Relaxed crystal structures

Lu3Si6N11 (P4bm), relaxed in r2SCAN:
{"group": "P4bm", "cell": {"a": 9.803, "c": 4.844}, "sites": [["Lu", "2a", 0, 0, 0], ["Lu", "4c", 0.6832, 0.1832, 0.0083], ["Si", "8d", 0.2079, 0.0802, 0.5621], ["Si", "4c", 0.12, 0.62, 0.0749], ["N", "8d", 0.22, 0.0815, 0.2071], ["N", "8d", 0.0792, 0.1821, 0.6897], ["N", "4c", 0.1515, 0.6515, 0.7255], ["N", "2b", 0.5, 0, 0.1089]]}

Lu5Si9N17 (P-42m), relaxed in r2SCAN:
{"group": "P-42m", "cell": {"a": 7.271, "c": 7.199}, "sites": [["Lu", "2e", 0.5, 0, 0], ["Lu", "1d", 0.5, 0.5, 0], ["Lu", "2f", 0.5, 0, 0.5], ["Si", "1b", 0.5, 0.5, 0.5], ["Si", "4n", 0.1478, 0.1478, 0.154], ["Si", "4n", 0.2338, 0.2338, 0.7633], ["N", "1a", 0, 0, 0], ["N", "4n", 0.3651, 0.3651, 0.6358], ["N", "4n", 0.2771, 0.2771, 0.0018], ["N", "8o", 0.289, -0.0026, 0.2609]]}

Sr2Lu4Si9CN16 (Cm), relaxed in r2SCAN:
{"group": "Cm", "cell": {"a": 10.452, "b": 10.396, "c": 7.266, "beta": 89.33}, "sites": [["Lu", "2a", 0, 0, 0.5], ["Lu", "2a", 0.494, 0, 0.9302], ["Lu", "4b", 0.2061, 0.2881, 0.4998], ["Sr", "4b", 0.2453, 0.2486, 0.003], ["Si", "2a", 0.4975, 0, 0.5019], ["Si", "2a", 0.1406, 0, 0.1491], ["Si", "2a", 0.8481, 0, 0.1507], ["Si", "4b", -0.0049, 0.1467, 0.8511], ["Si", "2a", 0.2311, 0, 0.7609], ["Si", "2a", 0.7696, 0, 0.7718], ["Si", "4b", -0.0063, 0.2355, 0.2389], ["C", "2a", -0.0051, 0, 0.0006], ["N", "2a", 0.3772, 0, 0.663], ["N", "2a", 0.6354, 0, 0.6424], ["N", "4b", 0.5175, 0.1392, 0.3798], ["N", "2a", 0.2694, 0, -0.0028], ["N", "2a", 0.72, 0, 0.0006], ["N", "4b", -0.0056, 0.2772, 0.0023], ["N", "4b", 0.1264, 0.1354, 0.2883], ["N", "4b", 0.8592, 0.1372, 0.2891], ["N", "4b", 0.1315, 0.1337, 0.7098], ["N", "4b", 0.8606, 0.1345, 0.7131]]}

Sr2Lu4Si9CN16 (Cm), no spin, relaxed in r2SCAN:
{"group": "Cm", "cell": {"a": 10.426, "b": 10.414, "c": 7.263, "beta": 90.12}, "sites": [["Lu", "2a", 0, 0, 0.5], ["Lu", "2a", 0.5053, 0, 0.0664], ["Lu", "4b", 0.2953, 0.2094, 0.494], ["Sr", "4b", 0.2577, 0.2527, -0.007], ["Si", "2a", 0.5073, 0, 0.4972], ["Si", "2a", 0.1551, 0, 0.1466], ["Si", "2a", 0.8625, 0, 0.147], ["Si", "4b", 0.0087, 0.1469, 0.8476], ["Si", "2a", 0.2382, 0, 0.7639], ["Si", "2a", 0.768, 0, 0.7551], ["Si", "4b", 0.0097, 0.231, 0.2315], ["C", "2a", 0.009, 0, -0.0026], ["N", "2a", 0.3584, 0, 0.6079], ["N", "2a", 0.6358, 0, 0.6318], ["N", "4b", 0.4877, 0.1294, 0.346], ["N", "2a", 0.2854, 0, -0.0041], ["N", "2a", 0.7325, 0, -0.0028], ["N", "4b", 0.0089, 0.2755, -0.0006], ["N", "4b", 0.1445, 0.1369, 0.2853], ["N", "4b", 0.8769, 0.1351, 0.2873], ["N", "4b", 0.1445, 0.1345, 0.7104], ["N", "4b", 0.8728, 0.134, 0.7075]]}

Na2Lu4Si9ON16 (Cm), relaxed in r2SCAN:
{"group": "Cm", "cell": {"a": 10.14, "b": 10.272, "c": 7.243, "beta": 90.98}, "sites": [["Lu", "2a", 0, 0, 0.5], ["Lu", "2a", 0.5008, 0, 0.0733], ["Lu", "4b", 0.2907, 0.2103, 0.4966], ["Na", "4b", 0.2527, 0.2517, 0.9952], ["Si", "2a", 0.5022, 0, 0.4968], ["Si", "2a", 0.1553, 0, 0.1489], ["Si", "2a", 0.8505, 0, 0.1476], ["Si", "4b", 0.0034, 0.1525, 0.8491], ["Si", "2a", 0.2364, 0, 0.7723], ["Si", "2a", 0.767, 0, 0.7643], ["Si", "4b", 0.0057, 0.2306, 0.23], ["N", "2a", 0.003, 0, 0.9986], ["N", "2a", 0.3606, 0, 0.6191], ["O", "2a", 0.6353, 0, 0.6295], ["N", "4b", 0.491, 0.1315, 0.3555], ["N", "2a", 0.2819, 0, 1.0006], ["N", "2a", 0.7235, 0, 0.9921], ["N", "4b", 0.0041, 0.2764, 1.0021], ["N", "4b", 0.1401, 0.1338, 0.2884], ["N", "4b", 0.8701, 0.1345, 0.2864], ["N", "4b", 0.1389, 0.1341, 0.7131], ["N", "4b", 0.8654, 0.1333, 0.7085]]}

Lu4Si9O3N14 (Cm), relaxed in r2SCAN:
{"group": "Cm", "cell": {"a": 10.037, "b": 10.207, "c": 7.219, "beta": 90.74}, "sites": [["Lu", "2a", 0, 0, 0.5], ["Lu", "2a", 0.5016, 0, 0.0771], ["Lu", "4b", 0.2889, 0.2118, 0.4991], ["Si", "2a", 0.5039, 0, 0.4925], ["Si", "2a", 0.1618, 0, 0.1486], ["Si", "2a", 0.8438, 0, 0.1487], ["Si", "4b", 0.0038, 0.1481, 0.8492], ["Si", "2a", 0.2393, 0, 0.7757], ["Si", "2a", 0.7656, 0, 0.7695], ["Si", "4b", 0.006, 0.2262, 0.2352], ["N", "2a", 0.0034, 0, 1.0004], ["N", "2a", 0.3621, 0, 0.616], ["O", "2a", 0.6371, 0, 0.6252], ["N", "4b", 0.4936, 0.1301, 0.3459], ["N", "2a", 0.2888, 0, 0.0003], ["N", "2a", 0.7167, 0, 0.9936], ["O", "4b", 0.0046, 0.2675, 0.007], ["N", "4b", 0.1409, 0.1328, 0.2896], ["N", "4b", 0.8694, 0.1338, 0.2888], ["N", "4b", 0.1391, 0.1342, 0.714], ["N", "4b", 0.8664, 0.1333, 0.7107]]}

Lu4Si6P3N17 (Cm), relaxed in r2SCAN:
{"group": "Cm", "cell": {"a": 10.092, "b": 9.977, "c": 7.216, "beta": 89.49}, "sites": [["Lu", "2a", 0, 0, 0.5], ["Lu", "2a", 0.4998, 0, 0.9317], ["Lu", "4b", 0.2172, 0.284, 0.4983], ["Si", "2a", 0.4958, 0, 0.4957], ["Si", "2a", 0.1508, 0, 0.1402], ["Si", "2a", 0.8445, 0, 0.1421], ["Si", "4b", 0.9984, 0.1538, 0.8527], ["P", "2a", 0.2342, 0, 0.7665], ["Si", "2a", 0.7713, 0, 0.774], ["P", "4b", 0.9988, 0.2349, 0.2298], ["N", "2a", 0.9986, 0, -0.0028], ["N", "2a", 0.3711, 0, 0.6549], ["N", "2a", 0.6372, 0, 0.6309], ["N", "4b", 0.5134, 0.1438, 0.3719], ["N", "2a", 0.2738, 0, 0.9834], ["N", "2a", 0.719, 0, -0.0036], ["N", "4b", 0.9976, 0.2775, 0.0132], ["N", "4b", 0.128, 0.1366, 0.2825], ["N", "4b", 0.87, 0.137, 0.2859], ["N", "4b", 0.1374, 0.1298, 0.7108], ["N", "4b", 0.8686, 0.1358, 0.7064]]}

NaLu4Si8PON16 (P1), relaxed in r2SCAN:
{"group": "P1", "cell": {"a": 7.112, "b": 7.221, "c": 7.224, "alpha": 90.16, "beta": 90.24, "gamma": 91.12}, "sites": [["Lu", "1a", 0, 0, 0.5], ["Lu", "1a", 0.5046, 0.507, 0.0746], ["Lu", "1a", 0.0754, 0.5084, 0.4959], ["Lu", "1a", 0.5059, 0.0829, 0.4971], ["Na", "1a", 0.0028, 0.5098, 0.9976], ["Si", "1a", 0.504, 0.5058, 0.5024], ["Si", "1a", 0.1599, 0.1573, 0.1484], ["Si", "1a", 0.8469, 0.855, 0.1516], ["Si", "1a", 0.8473, 0.1568, 0.8556], ["Si", "1a", 0.1603, 0.8567, 0.8556], ["P", "1a", 0.2369, 0.2393, 0.7731], ["Si", "1a", 0.7669, 0.7735, 0.7711], ["Si", "1a", 0.7768, 0.24, 0.2305], ["Si", "1a", 0.241, 0.7812, 0.2312], ["N", "1a", 0.0041, 0.0069, 1.0019], ["N", "1a", 0.3574, 0.3611, 0.6271], ["O", "1a", 0.6354, 0.6368, 0.638], ["N", "1a", 0.3597, 0.6261, 0.3623], ["N", "1a", 0.6258, 0.3628, 0.3632], ["N", "1a", 0.2787, 0.2882, 0.9887], ["N", "1a", 0.7278, 0.7223, 0.9974], ["N", "1a", 0.7315, 0.2907, 0.0044], ["N", "1a", 0.2805, 0.7268, 0.0048], ["N", "1a", 0.0121, 0.2805, 0.2874], ["N", "1a", 0.2757, 0.0111, 0.292], ["N", "1a", 0.7397, 0.01, 0.2936], ["N", "1a", 0.0043, 0.741, 0.2912], ["N", "1a", 0.0132, 0.2761, 0.7196], ["N", "1a", 0.2717, 0.0208, 0.7178], ["N", "1a", 0.7361, 1.0033, 0.7084], ["N", "1a", 1.0034, 0.7393, 0.7112]]}

Na2Lu4Si7CP2N16 (Cm), relaxed in r2SCAN:
{"group": "Cm", "cell": {"a": 10.297, "b": 10.099, "c": 7.225, "beta": 89.86}, "sites": [["Lu", "2a", 0, 0, 0.5], ["Lu", "2a", 0.494, 0, 0.9277], ["Lu", "4b", 0.2119, 0.286, 0.4971], ["Na", "4b", 0.2476, 0.2484, -0.0025], ["Si", "2a", 0.4959, 0, 0.4928], ["Si", "2a", 0.1444, 0, 0.1371], ["Si", "2a", 0.8486, 0, 0.1376], ["Si", "4b", 0.9964, 0.1502, 0.8476], ["Si", "2a", 0.232, 0, 0.7607], ["Si", "2a", 0.7699, 0, 0.7691], ["P", "4b", 0.9965, 0.235, 0.2293], ["C", "2a", 0.9964, 0, 0.9931], ["N", "2a", 0.3767, 0, 0.6522], ["N", "2a", 0.639, 0, 0.6234], ["N", "4b", 0.5142, 0.1424, 0.3655], ["N", "2a", 0.2746, 0, 0.9937], ["N", "2a", 0.7175, 0, 0.9948], ["N", "4b", 0.9957, 0.2782, 0.009], ["N", "4b", 0.1245, 0.1384, 0.2804], ["N", "4b", 0.8665, 0.1407, 0.281], ["N", "4b", 0.1316, 0.1364, 0.704], ["N", "4b", 0.8622, 0.1375, 0.7062]]}

Na2Lu4Si8PN17 (Cm), relaxed in r2SCAN:
{"group": "Cm", "cell": {"a": 10.153, "b": 10.248, "c": 7.236, "beta": 90.63}, "sites": [["Lu", "2a", 0, 0, 0.5], ["Lu", "2a", 0.4989, 0, 0.0703], ["Lu", "4b", 0.2874, 0.2116, 0.4965], ["Na", "4b", 0.2514, 0.2518, 0.9949], ["Si", "2a", 0.5043, 0, 0.5012], ["Si", "2a", 0.1554, 0, 0.1503], ["Si", "2a", 0.8523, 0, 0.1484], ["Si", "4b", 0.0031, 0.1512, 0.8525], ["Si", "2a", 0.2347, 0, 0.7705], ["P", "2a", 0.7633, 0, 0.7622], ["Si", "4b", 0.0039, 0.2317, 0.2311], ["N", "2a", 0.0035, 0, 1.001], ["N", "2a", 0.3561, 0, 0.6146], ["N", "2a", 0.6385, 0, 0.6366], ["N", "4b", 0.4865, 0.1305, 0.354], ["N", "2a", 0.2806, 0, -0.0009], ["N", "2a", 0.7283, 0, 0.9862], ["N", "4b", 0.0032, 0.2763, 0.0024], ["N", "4b", 0.1382, 0.1343, 0.2891], ["N", "4b", 0.8687, 0.1343, 0.2868], ["N", "4b", 0.1361, 0.134, 0.7127], ["N", "4b", 0.8628, 0.1284, 0.7158]]}

Na2Lu4Si8PN17 (P1), relaxed in r2SCAN:
{"group": "P1", "cell": {"a": 7.232, "b": 7.211, "c": 7.236, "alpha": 90.26, "beta": 89.32, "gamma": 89.26}, "sites": [["Lu", "1a", 0, 0, 0.5], ["Lu", "1a", 0.4888, 0.5, 0.9304], ["Lu", "1a", 0.9221, 0.5031, 0.4996], ["Lu", "1a", 0.4906, 0.9293, 0.4971], ["Na", "1a", 0.9952, 0.5011, 0.0001], ["Na", "1a", 0.4908, 1.0026, 0.0012], ["Si", "1a", 0.4938, 0.5004, 0.498], ["Si", "1a", 0.1442, 0.1504, 0.1449], ["Si", "1a", 0.8417, 0.8501, 0.1452], ["Si", "1a", 0.8422, 0.1514, 0.8501], ["Si", "1a", 0.1456, 0.8472, 0.8469], ["Si", "1a", 0.2287, 0.2366, 0.7626], ["Si", "1a", 0.7645, 0.774, 0.7715], ["P", "1a", 0.7576, 0.2362, 0.2335], ["Si", "1a", 0.2278, 0.7628, 0.2312], ["N", "1a", 0.9928, 1.0003, 0.9973], ["N", "1a", 0.3764, 0.3787, 0.6578], ["N", "1a", 0.6382, 0.6384, 0.6317], ["N", "1a", 0.6553, 0.3746, 0.3718], ["N", "1a", 0.3749, 0.6588, 0.3747], ["N", "1a", 0.2678, 0.2761, 0.995], ["N", "1a", 0.7156, 0.7252, 0.9972], ["N", "1a", 0.7172, 0.2756, 0.0133], ["N", "1a", 0.2692, 0.7217, -0.0008], ["N", "1a", 0.9809, 0.2663, 0.2802], ["N", "1a", 0.2577, 0.9996, 0.2857], ["N", "1a", 0.7216, 0.0129, 0.2813], ["N", "1a", 0.9915, 0.7326, 0.286], ["N", "1a", 0.9928, 0.2709, 0.7109], ["N", "1a", 0.2602, 1.0007, 0.7069], ["N", "1a", 0.7219, 1.0033, 0.7134], ["N", "1a", 0.9936, 0.7333, 0.7095]]}
